Relaxed surfaces of HfPt5Si (P4/mmm)

Miller indices refer to the conventional cell with roughly a = 4.0 Å, c = 6.9 Å. A slab's termination, or an adsorbate's site, needn't be the most stable one. Unless it was free, the lattice is the bulk crystal's, which may come from another functional.

A (112) slab (5 Hf, 25 Pt and 5 Si atoms), relaxed in r2SCAN:
35
Lattice="5.6534 0 0 0 8.9359 0 0 0 24.1033" pbc="T T F"
Pt 1.447 2.906 7.52
Pt 4.206 2.906 7.52
Pt 2.827 5.269 7.626
Si 0 0.837 7.708
Hf 0 5.312 7.779
Pt 1.397 7.75 7.869
Pt 4.256 7.75 7.869
Pt 1.416 1.087 9.687
Pt 4.238 1.087 9.687
Hf 2.827 3.559 9.796
Si 2.827 8.016 9.807
Pt 0 3.526 9.887
Pt 1.413 5.99 10.066
Pt 4.241 5.99 10.066
Pt 1.424 8.27 11.859
Pt 4.229 8.27 11.859
Hf 0 1.783 12.052
Pt 2.827 1.783 12.052
Si 0 6.251 12.052
Pt 1.424 4.231 12.244
Pt 4.229 4.231 12.244
Pt 1.413 6.511 14.038
Pt 4.241 6.511 14.038
Pt 0 0.039 14.216
Hf 2.827 0.006 14.307
Si 2.827 4.486 14.296
Pt 1.416 2.479 14.417
Pt 4.238 2.479 14.417
Pt 1.397 4.751 16.234
Pt 4.256 4.751 16.234
Hf 0 7.189 16.324
Si 0 2.728 16.395
Pt 2.827 7.233 16.477
Pt 1.447 0.659 16.583
Pt 4.206 0.659 16.583

A (111) slab (8 Hf, 40 Pt and 8 Si atoms), relaxed in r2SCAN:
56
Lattice="5.6534 0 0 0 14.9506 0 0 0 25.4672" pbc="T T F"
Si 0 1.907 7.739
Pt 1.434 0.165 8.297
Pt 4.22 0.165 8.297
Pt 1.453 7.694 8.447
Pt 4.201 7.694 8.447
Pt 0 5.351 8.789
Pt 2.827 12.719 8.771
Hf 0 12.782 8.898
Hf 2.827 5.415 8.97
Pt 1.421 2.998 9.263
Pt 4.232 2.998 9.263
Pt 1.46 10.435 9.308
Pt 4.193 10.435 9.308
Si 2.827 1.091 10.061
Si 0 8.628 10.127
Pt 1.417 14.124 10.877
Pt 4.236 14.124 10.877
Pt 1.41 6.676 10.979
Pt 4.243 6.676 10.979
Hf 0 4.285 11.341
Hf 2.827 11.715 11.332
Pt 0 11.716 11.412
Pt 2.827 4.268 11.454
Pt 1.424 1.885 11.929
Pt 4.23 1.885 11.929
Pt 1.41 9.357 12.003
Pt 4.244 9.357 12.003
Si 0 14.939 12.679
Si 2.827 7.48 12.788
Pt 1.403 5.584 13.538
Pt 4.25 5.584 13.538
Pt 1.417 13.063 13.464
Pt 4.236 13.063 13.464
Pt 0 3.2 14.013
Hf 2.827 3.184 14.127
Hf 0 10.704 14.136
Pt 2.827 10.703 14.055
Pt 1.416 0.792 14.488
Pt 4.237 0.792 14.488
Pt 1.41 8.295 14.59
Pt 4.244 8.295 14.59
Si 2.827 13.791 15.34
Si 0 6.378 15.406
Pt 1.405 4.47 16.205
Pt 4.248 4.47 16.205
Pt 1.366 11.984 16.159
Pt 4.287 11.984 16.159
Hf 0 2.054 16.498
Hf 2.827 9.637 16.569
Pt 2.827 2.117 16.678
Pt 0 9.7 16.697
Pt 1.374 14.725 17.021
Pt 4.279 14.725 17.021
Pt 1.393 7.303 17.17
Pt 4.26 7.303 17.17
Si 2.827 5.562 17.728

A (001) slab (4 Hf, 20 Pt and 4 Si atoms), relaxed in r2SCAN:
28
Lattice="5.6534 0 0 0 5.6534 0 0 0 28.8405" pbc="T T F"
Si 2.827 0 7.882
Pt 1.363 1.464 8.959
Pt 4.291 1.464 8.959
Pt 1.363 4.189 8.959
Pt 4.291 4.189 8.959
Hf 0 0 10.916
Hf 2.827 2.827 10.916
Pt 2.827 0 10.956
Pt 0 2.827 10.962
Pt 1.415 1.411 12.967
Pt 4.238 1.411 12.967
Pt 1.415 4.242 12.967
Pt 4.238 4.242 12.967
Si 2.827 0 14.433
Si 0 2.827 14.407
Pt 1.411 1.415 15.874
Pt 4.242 1.415 15.874
Pt 1.411 4.238 15.874
Pt 4.242 4.238 15.874
Hf 0 0 17.924
Pt 2.827 0 17.879
Pt 0 2.827 17.884
Hf 2.827 2.827 17.924
Pt 1.464 1.363 19.882
Pt 4.189 1.363 19.882
Pt 1.464 4.291 19.882
Pt 4.189 4.291 19.882
Si 0 2.827 20.958

A (101) slab (4 Hf, 20 Pt and 4 Si atoms), relaxed in r2SCAN with the first 11 atoms held:
28
Lattice="3.9975 0 0 0 7.9919 0 0 0 28.1178" pbc="T T F"
Hf 0 3.993 11.964
Si 1.999 7.989 11.964
Pt 0 1.257 12.692
Pt 1.999 5.728 12.967
Pt 1.999 2.993 13.695
Pt 1.999 0.258 14.423
Pt 0 4.729 14.697
Hf 0 1.993 15.426
Si 1.999 5.989 15.426
Pt 0 7.25 16.154
Pt 1.999 3.729 16.428
Pt 1.999 4.357 7.634
Pt 0 0.749 8.008
Si 1.999 1.981 8.424
Hf 0 6.017 8.522
Pt 0 3.271 9.237
Pt 1.999 7.68 9.508
Pt 1.999 5.002 10.261
Pt 1.999 2.259 10.946
Pt 0 6.742 11.246
Pt 1.999 1.013 17.119
Pt 1.999 6.23 17.824
Pt 0 2.761 18.151
Hf 0 7.98 18.916
Si 1.999 3.983 19.006
Pt 0 5.22 19.512
Pt 1.999 1.662 19.811
Pt 1.999 7.031 20.455

A (113) slab (12 Hf, 60 Pt and 12 Si atoms), relaxed in r2SCAN:
84
Lattice="5.6534 0 0 0 21.8907 0 0 0 25.7231" pbc="T T F"
Pt 1.493 2.242 7.667
Pt 4.16 2.242 7.667
Si 0 0.472 7.822
Pt 1.408 13.09 7.84
Pt 4.246 13.09 7.84
Pt 2.827 4.455 8.37
Pt 0 15.317 8.365
Hf 0 4.443 8.505
Hf 2.827 15.295 8.571
Pt 1.395 6.755 9.083
Pt 4.258 6.755 9.083
Pt 1.414 17.618 9.103
Pt 4.239 17.618 9.103
Si 0 8.743 9.29
Si 2.827 19.551 9.282
Pt 1.439 10.723 9.494
Pt 4.215 10.723 9.494
Pt 1.456 21.599 9.464
Pt 4.197 21.599 9.464
Pt 0 2.114 10.134
Hf 2.827 2.207 10.073
Hf 0 13.096 10.111
Pt 2.827 13.031 10.201
Pt 1.412 4.524 10.86
Pt 4.241 4.524 10.86
Pt 1.407 15.453 10.925
Pt 4.246 15.453 10.925
Si 2.827 6.576 11.03
Si 0 17.488 11.086
Pt 1.411 8.578 11.304
Pt 4.242 8.578 11.304
Pt 1.412 19.51 11.32
Pt 4.241 19.51 11.32
Hf 2.827 10.906 11.948
Pt 2.827 21.876 11.92
Pt 0 10.917 11.954
Hf 0 21.858 11.959
Pt 1.417 2.333 12.599
Pt 4.236 2.333 12.599
Pt 1.406 13.273 12.657
Pt 4.247 13.273 12.657
Si 0 4.383 12.842
Si 2.827 15.309 12.881
Pt 1.421 6.418 13.066
Pt 4.233 6.418 13.066
Pt 1.41 17.359 13.124
Pt 4.244 17.359 13.124
Hf 0 8.785 13.775
Pt 2.827 8.774 13.769
Pt 0 19.707 13.803
Hf 2.827 19.724 13.764
Pt 1.414 0.181 14.403
Pt 4.239 0.181 14.403
Pt 1.416 11.114 14.419
Pt 4.238 11.114 14.419
Si 2.827 2.203 14.637
Si 0 13.115 14.693
Pt 1.419 4.238 14.798
Pt 4.234 4.238 14.798
Pt 1.415 15.167 14.863
Pt 4.239 15.167 14.863
Pt 0 6.661 15.522
Hf 2.827 6.595 15.612
Hf 0 17.484 15.65
Pt 2.827 17.577 15.589
Pt 1.388 8.968 16.229
Pt 4.265 8.968 16.229
Pt 1.371 19.984 16.259
Pt 4.283 19.984 16.259
Si 0 0.14 16.441
Si 2.827 10.949 16.434
Pt 1.413 2.073 16.62
Pt 4.241 2.073 16.62
Pt 1.431 12.936 16.64
Pt 4.222 12.936 16.64
Hf 0 4.396 17.152
Hf 2.827 15.249 17.218
Pt 2.827 4.375 17.358
Pt 0 15.236 17.353
Pt 1.419 6.601 17.884
Pt 4.234 6.601 17.884
Si 2.827 19.219 17.901
Pt 1.334 17.449 18.056
Pt 4.32 17.449 18.056

A (100) slab (4 Hf, 20 Pt and 4 Si atoms), relaxed in r2SCAN with the first 14 atoms held:
28
Lattice="3.9975 0 0 0 6.9203 0 0 0 28.9914" pbc="T T F"
Hf 0 0 11.498
Pt 1.999 2.004 11.498
Pt 1.999 4.916 11.498
Pt 1.999 0 13.496
Pt 0 2.004 13.496
Si 1.999 3.46 13.496
Pt 0 4.916 13.496
Hf 0 0 15.495
Pt 1.999 2.004 15.495
Pt 1.999 4.916 15.495
Pt 1.999 0 17.494
Pt 0 2.004 17.494
Si 1.999 3.46 17.494
Pt 0 4.916 17.494
Pt 1.999 1.952 7.511
Pt 1.999 4.968 7.511
Hf 0 0 7.613
Pt 1.999 0 9.489
Pt 0 2.019 9.508
Si 1.999 3.46 9.455
Pt 0 4.901 9.508
Pt 1.999 2.016 19.463
Pt 1.999 4.904 19.463
Hf 0 0 19.601
Pt 1.999 0 21.424
Pt 0 2.064 21.44
Pt 0 4.857 21.44
Si 1.999 3.46 21.504

A (213) slab (16 Hf, 80 Pt and 16 Si atoms), relaxed in r2SCAN:
112
Lattice="8.9359 0 0 3.5766 17.5161 0 0 0 26.3045" pbc="T T F"
Pt 1.894 0.334 7.616
Pt 5.983 7.792 7.816
Pt 7.818 16.543 7.765
Pt 10.081 7.834 8.231
Pt 11.899 16.652 8.185
Si 8.092 6.537 8.273
Si 9.903 15.312 8.266
Pt 6.015 5.06 8.434
Hf 3.568 6.524 8.372
Hf 5.4 15.291 8.39
Pt 7.823 13.812 8.452
Pt 3.638 3.802 8.842
Pt 1.165 5.153 8.763
Pt 2.966 13.947 8.769
Pt 5.434 12.547 8.865
Pt 6.004 2.45 9.087
Pt 7.804 11.207 9.095
Pt 1.153 2.462 9.419
Hf 3.619 1.093 9.539
Si 8.063 1.123 9.516
Si 9.876 9.874 9.506
Pt 2.967 11.259 9.463
Hf 5.417 9.884 9.592
Pt 7.833 8.488 9.81
Pt 9.635 17.222 9.807
Pt 2.994 8.563 10.094
Pt 4.742 17.289 10.21
Pt 5.398 7.132 10.364
Pt 7.219 15.873 10.387
Pt 7.832 5.706 10.513
Pt 9.64 14.455 10.526
Pt 2.927 5.796 10.889
Pt 4.734 14.528 10.928
Si 0.901 4.341 10.999
Hf 5.355 4.346 10.973
Si 2.701 13.112 11.014
Hf 7.159 13.1 10.985
Pt 7.835 2.953 11.181
Pt 9.632 11.702 11.198
Pt 2.922 3.041 11.561
Pt 4.723 11.797 11.6
Pt 5.372 1.628 11.749
Pt 7.161 10.383 11.757
Pt 7.827 0.236 11.891
Pt 9.628 8.994 11.89
Pt 2.936 0.322 12.272
Pt 4.701 9.083 12.26
Si 2.686 7.678 12.427
Hf 7.168 7.666 12.465
Si 4.477 16.427 12.464
Hf 8.968 16.423 12.479
Pt 9.593 6.244 12.609
Pt 11.395 14.999 12.64
Pt 4.715 6.342 12.975
Pt 6.513 15.097 12.999
Pt 7.15 4.928 13.146
Pt 8.945 13.681 13.158
Pt 9.582 3.512 13.305
Pt 11.38 12.267 13.33
Pt 4.7 3.61 13.664
Pt 6.502 12.365 13.695
Si 2.682 2.183 13.841
Hf 7.127 2.186 13.825
Hf 8.927 10.943 13.839
Si 4.473 10.931 13.878
Pt 0.646 0.771 14.032
Pt 2.458 9.527 14.044
Pt 4.691 0.857 14.414
Pt 6.467 9.616 14.414
Pt 8.934 8.226 14.548
Pt 10.723 16.981 14.555
Pt 2.436 6.812 14.704
Pt 4.237 15.569 14.744
Pt 6.463 6.908 15.107
Pt 8.26 15.656 15.123
Si 4.458 5.498 15.291
Hf 8.936 5.509 15.319
Si 6.258 14.269 15.306
Hf 10.74 14.264 15.331
Pt 2.425 4.081 15.377
Pt 4.232 12.814 15.416
Pt 6.455 4.154 15.778
Pt 8.263 12.903 15.791
Pt 8.876 2.736 15.918
Pt 10.697 11.477 15.941
Pt 2.417 1.32 16.094
Pt 4.165 10.046 16.21
Pt 6.459 1.387 16.498
Pt 8.262 10.122 16.495
Hf 10.678 8.726 16.713
Hf 8.9 0 16.766
Pt 4.192 7.35 16.841
Si 6.218 8.735 16.798
Si 8.032 17.486 16.788
Pt 6.006 16.147 16.885
Pt 8.291 7.402 17.209
Pt 10.091 16.16 17.217
Pt 1.725 6.062 17.44
Pt 4.193 4.662 17.536
Pt 5.994 13.456 17.542
Pt 3.521 14.807 17.463
Hf 1.759 3.319 17.914
Pt 8.272 4.798 17.852
Hf 3.591 12.085 17.932
Pt 10.08 13.549 17.87
Si 6.192 3.297 18.039
Si 8.003 12.073 18.032
Pt 4.196 1.957 18.12
Pt 6.014 10.775 18.073
Pt 8.277 2.067 18.539
Pt 10.112 10.817 18.488
Pt 1.688 0.759 18.689

A (213) slab (8 Hf, 40 Pt and 8 Si atoms), relaxed in r2SCAN with the first 21 atoms held:
56
Lattice="8.9388 0 0 -1.7878 8.7552 0 0 0 26.1192" pbc="T T F"
Si 4.469 0.003 11.033
Hf 3.576 4.381 11.033
Pt 4.469 7.06 11.218
Pt 5.363 2.249 11.554
Pt 6.257 4.928 11.739
Pt 7.151 7.607 11.924
Pt 8.045 2.796 12.26
Si 0.894 1.098 12.446
Hf 0 5.476 12.446
Pt 0.894 8.155 12.631
Pt 1.788 3.344 12.967
Pt 2.682 6.023 13.152
Pt 3.576 8.703 13.337
Pt 4.469 3.891 13.674
Si 6.257 2.193 13.859
Hf 5.363 6.571 13.859
Pt 8.045 0.495 14.044
Pt 7.151 4.439 14.38
Pt -0.894 7.118 14.565
Pt 1.788 1.042 14.751
Pt 0.894 4.987 15.087
Pt 8.208 1.76 7.614
Pt 0.087 4.324 7.759
Pt -0.835 8.303 8.187
Si 0.883 6.615 8.257
Hf 1.798 2.203 8.37
Pt 2.762 4.879 8.466
Pt 3.609 0.09 8.765
Pt 4.47 2.795 8.866
Pt 5.312 5.382 9.107
Pt 6.257 0.606 9.437
Hf 7.115 3.306 9.533
Si 6.206 7.657 9.536
Pt -0.942 5.979 9.801
Pt -0.035 1.161 10.203
Pt 0.863 3.874 10.364
Pt 1.769 6.539 10.521
Pt 2.682 1.71 10.9
Si 2.653 3.293 15.284
Hf 1.759 7.674 15.337
Pt 4.477 1.593 15.416
Pt 3.583 5.521 15.791
Pt 4.491 8.193 15.95
Pt 7.192 2.086 16.195
Pt 6.31 6.078 16.496
Hf -1.755 8.729 16.718
Pt 0.878 2.662 16.838
Si -0.871 4.362 16.771
Pt 0.031 6.658 17.213
Pt 2.665 0.496 17.46
Pt 3.5 3.191 17.524
Hf 5.325 1.11 17.935
Pt 2.588 7.175 17.877
Si 4.455 5.432 18.034
Pt 6.123 3.743 18.073
Pt 5.258 7.752 18.495
